Relaxed structures from a DFT study of atomic H adsorbed on Mo(110) precovered with 7.1 CH3 per nm²

They can include metastable forms and reference structures, such as a clean host or a free molecule. Learned potentials proposed many of the starting structures, and made any amorphous part.

A slab (C8H25Mo64), relaxed in rev-vdW-DF2 with the first 32 atoms held:
97
Lattice="10.9074 0 0 -3.6358 10.2836 0 0 0 22.5" pbc="T T F"
Mo 0 0 6
Mo 2.727 0 6
Mo 5.454 0 6
Mo 8.181 0 6
Mo -0.909 2.571 6
Mo 1.818 2.571 6
Mo 4.545 2.571 6
Mo 7.272 2.571 6
Mo -1.818 5.142 6
Mo 0.909 5.142 6
Mo 3.636 5.142 6
Mo 6.363 5.142 6
Mo -2.727 7.713 6
Mo 0 7.713 6
Mo 2.727 7.713 6
Mo 5.454 7.713 6
Mo 0.909 1.285 8.226
Mo 3.636 1.285 8.226
Mo 6.363 1.285 8.226
Mo 9.089 1.285 8.226
Mo 0 3.856 8.226
Mo 2.727 3.856 8.226
Mo 5.454 3.856 8.226
Mo 8.181 3.856 8.226
Mo -0.909 6.427 8.226
Mo 1.818 6.427 8.226
Mo 4.545 6.427 8.226
Mo 7.272 6.427 8.226
Mo -1.818 8.998 8.226
Mo 0.909 8.998 8.226
Mo 3.636 8.998 8.226
Mo 6.363 8.998 8.226
Mo 6.383 5.144 10.446
Mo 9.086 5.126 10.445
Mo 0.904 5.162 10.44
Mo 2.709 0.011 10.481
Mo 8.184 0.013 10.46
Mo 10.905 0 10.462
Mo -0.886 2.569 10.463
Mo 1.828 2.569 10.483
Mo 4.541 2.579 10.466
Mo 7.266 2.556 10.456
Mo 3.624 5.16 10.469
Mo -2.725 7.716 10.46
Mo 0.005 7.684 10.452
Mo 2.732 7.721 10.468
Mo 5.449 7.704 10.454
Mo 1.786 10.282 10.469
Mo 8.996 1.274 12.631
Mo -0.032 3.793 12.6
Mo 5.425 3.822 12.607
Mo 2.724 3.916 12.568
Mo 8.165 3.901 12.631
Mo 4.527 6.448 12.611
Mo 7.28 6.359 12.63
Mo -0.871 6.46 12.607
Mo -1.822 8.97 12.587
Mo 3.611 8.963 12.616
Mo 6.394 9.044 12.638
Mo 0.882 9.084 12.613
Mo 0.864 1.308 12.746
Mo 6.423 1.288 12.656
Mo 3.659 1.269 12.756
Mo 1.767 6.44 12.755
H 6.024 7.366 13.641
C 3.861 3.24 14.403
C 3.502 7.294 14.445
C -2.973 9.664 14.407
C 4.231 0.039 14.647
C 7.599 1.142 14.615
C 0.359 2.598 14.637
C 7.551 4.884 14.581
C 0.352 6.465 14.644
H -0.019 3.663 14.709
H -0.774 6.35 14.72
H 0.945 9.252 14.73
H 8.696 1.321 14.796
H 4.834 3.632 14.795
H 3.089 3.947 14.809
H 7.593 5.984 14.822
H 3.59 8.371 14.765
H 6.925 9.314 14.771
H 0.828 0.347 14.919
H 3.7 2.283 14.931
H 2.566 6.932 14.91
H -2.242 8.945 14.858
H 4.324 6.777 14.991
H 6.665 4.502 15.113
H 8.459 4.478 15.076
H 3.302 0.063 15.242
H 7.39 0.202 15.151
H 5.017 0.582 15.196
H 7.11 1.975 15.155
H -0.394 2.05 15.226
H 1.299 2.612 15.214
H 0.733 5.595 15.206
H 0.542 7.37 15.242

A slab (C8H25Mo64), relaxed in rev-vdW-DF2 with the first 32 atoms held:
97
Lattice="10.9074 0 0 -3.6358 10.2836 0 0 0 22.5" pbc="T T F"
Mo 0 0 6
Mo 2.727 0 6
Mo 5.454 0 6
Mo 8.181 0 6
Mo -0.909 2.571 6
Mo 1.818 2.571 6
Mo 4.545 2.571 6
Mo 7.272 2.571 6
Mo -1.818 5.142 6
Mo 0.909 5.142 6
Mo 3.636 5.142 6
Mo 6.363 5.142 6
Mo -2.727 7.713 6
Mo 0 7.713 6
Mo 2.727 7.713 6
Mo 5.454 7.713 6
Mo 0.909 1.285 8.226
Mo 3.636 1.285 8.226
Mo 6.363 1.285 8.226
Mo 9.089 1.285 8.226
Mo 0 3.856 8.226
Mo 2.727 3.856 8.226
Mo 5.454 3.856 8.226
Mo 8.181 3.856 8.226
Mo -0.909 6.427 8.226
Mo 1.818 6.427 8.226
Mo 4.545 6.427 8.226
Mo 7.272 6.427 8.226
Mo -1.818 8.998 8.226
Mo 0.909 8.998 8.226
Mo 3.636 8.998 8.226
Mo 6.363 8.998 8.226
Mo 6.384 5.145 10.447
Mo 9.086 5.126 10.445
Mo 0.905 5.162 10.439
Mo 2.709 0.012 10.481
Mo 8.185 0.013 10.46
Mo 10.905 0.001 10.462
Mo -0.886 2.57 10.464
Mo 1.829 2.57 10.483
Mo 4.541 2.579 10.466
Mo 7.266 2.556 10.455
Mo 3.624 5.161 10.469
Mo -2.725 7.716 10.46
Mo 0.006 7.685 10.452
Mo 2.733 7.722 10.468
Mo 5.45 7.705 10.454
Mo 1.786 10.282 10.469
Mo 8.997 1.276 12.631
Mo -0.031 3.795 12.6
Mo 5.427 3.821 12.605
Mo 2.725 3.917 12.568
Mo 8.166 3.904 12.632
Mo 4.528 6.449 12.612
Mo 7.281 6.36 12.631
Mo -0.869 6.463 12.605
Mo -1.821 8.972 12.587
Mo 3.612 8.964 12.616
Mo 6.395 9.045 12.637
Mo 0.884 9.086 12.613
Mo 0.865 1.311 12.746
Mo 6.424 1.288 12.658
Mo 3.659 1.27 12.755
Mo 1.769 6.441 12.755
H 6.024 7.367 13.642
C 3.866 3.244 14.401
C 3.502 7.297 14.445
C -2.974 9.667 14.406
C 4.238 0.043 14.646
C 7.603 1.15 14.618
C 0.365 2.602 14.638
C 7.57 4.893 14.584
C 0.353 6.471 14.643
H -0.008 3.67 14.709
H -0.774 6.36 14.715
H 0.949 9.255 14.729
H 8.703 1.317 14.796
H 4.841 3.639 14.787
H 3.097 3.953 14.809
H 7.607 5.994 14.817
H 3.587 8.374 14.765
H 6.925 9.317 14.772
H 0.828 0.351 14.916
H 3.709 2.289 14.934
H 2.567 6.933 14.909
H -2.242 8.949 14.858
H 4.324 6.781 14.992
H 6.688 4.51 15.12
H 8.481 4.496 15.08
H 3.308 0.069 15.242
H 7.386 0.211 15.155
H 5.024 0.585 15.194
H 7.123 1.987 15.158
H -0.39 2.059 15.228
H 1.306 2.613 15.213
H 0.729 5.6 15.207
H 0.544 7.376 15.24

A slab (C8H25Mo64), relaxed in rev-vdW-DF2 with the first 32 atoms held:
97
Lattice="10.9074 0 0 -3.6358 10.2836 0 0 0 22.5" pbc="T T F"
Mo 0 0 6
Mo 2.727 0 6
Mo 5.454 0 6
Mo 8.181 0 6
Mo -0.909 2.571 6
Mo 1.818 2.571 6
Mo 4.545 2.571 6
Mo 7.272 2.571 6
Mo -1.818 5.142 6
Mo 0.909 5.142 6
Mo 3.636 5.142 6
Mo 6.363 5.142 6
Mo -2.727 7.713 6
Mo 0 7.713 6
Mo 2.727 7.713 6
Mo 5.454 7.713 6
Mo 0.909 1.285 8.226
Mo 3.636 1.285 8.226
Mo 6.363 1.285 8.226
Mo 9.089 1.285 8.226
Mo 0 3.856 8.226
Mo 2.727 3.856 8.226
Mo 5.454 3.856 8.226
Mo 8.181 3.856 8.226
Mo -0.909 6.427 8.226
Mo 1.818 6.427 8.226
Mo 4.545 6.427 8.226
Mo 7.272 6.427 8.226
Mo -1.818 8.998 8.226
Mo 0.909 8.998 8.226
Mo 3.636 8.998 8.226
Mo 6.363 8.998 8.226
Mo 4.527 2.589 10.443
Mo -1.814 5.136 10.436
Mo 8.167 0.018 10.451
Mo 10.901 0.008 10.46
Mo -0.914 2.586 10.466
Mo 1.804 2.565 10.454
Mo 7.26 2.591 10.489
Mo 0.922 5.141 10.452
Mo 3.651 5.108 10.46
Mo 6.377 5.136 10.463
Mo -2.715 7.709 10.459
Mo 0.011 7.702 10.453
Mo 2.718 7.717 10.482
Mo 5.434 7.718 10.468
Mo -0.878 10.278 10.454
Mo 1.834 10.27 10.484
Mo 6.343 1.315 12.538
Mo 3.591 1.215 12.607
Mo 0.907 1.271 12.614
Mo -0.02 3.789 12.617
Mo 2.769 3.868 12.631
Mo -0.813 6.407 12.619
Mo 1.829 6.388 12.585
Mo 4.584 6.473 12.605
Mo 7.317 6.509 12.608
Mo -1.887 8.992 12.608
Mo 6.384 9.03 12.594
Mo 9.082 1.247 12.683
Mo 8.1 3.872 12.666
Mo 5.433 3.876 12.829
Mo 0.842 8.983 12.753
Mo 3.679 8.96 12.769
H 8.647 5.557 13.627
C 7.403 0.543 14.384
C -0.064 2.216 14.443
C 0.677 7.032 14.425
C 7.534 8.253 14.402
C 4.175 7.657 14.644
C 0.307 10.252 14.636
H 3.601 1.046 14.711
H 0.032 3.309 14.73
C 6.864 3.838 14.697
H 2.822 3.917 14.743
C 3.956 3.874 14.671
H -0.323 6.622 14.748
H 4.626 6.619 14.699
H 6.561 1.17 14.765
H 7.982 3.678 14.799
H 7.42 7.205 14.788
H -2.355 8.576 14.752
H 3.573 9.822 14.823
H 8.308 0.91 14.914
H 1.423 6.345 14.893
H 0.772 8.001 14.948
H 0.792 1.721 14.961
H 9.927 1.879 14.962
H 6.826 8.874 14.991
H 4.229 2.973 15.241
H 6.666 4.781 15.229
H 3.24 7.578 15.221
H 4.896 8.236 15.241
H -0.486 9.725 15.192
H 1.229 10.224 15.241
H 6.45 3.013 15.292
H 4.268 4.75 15.258
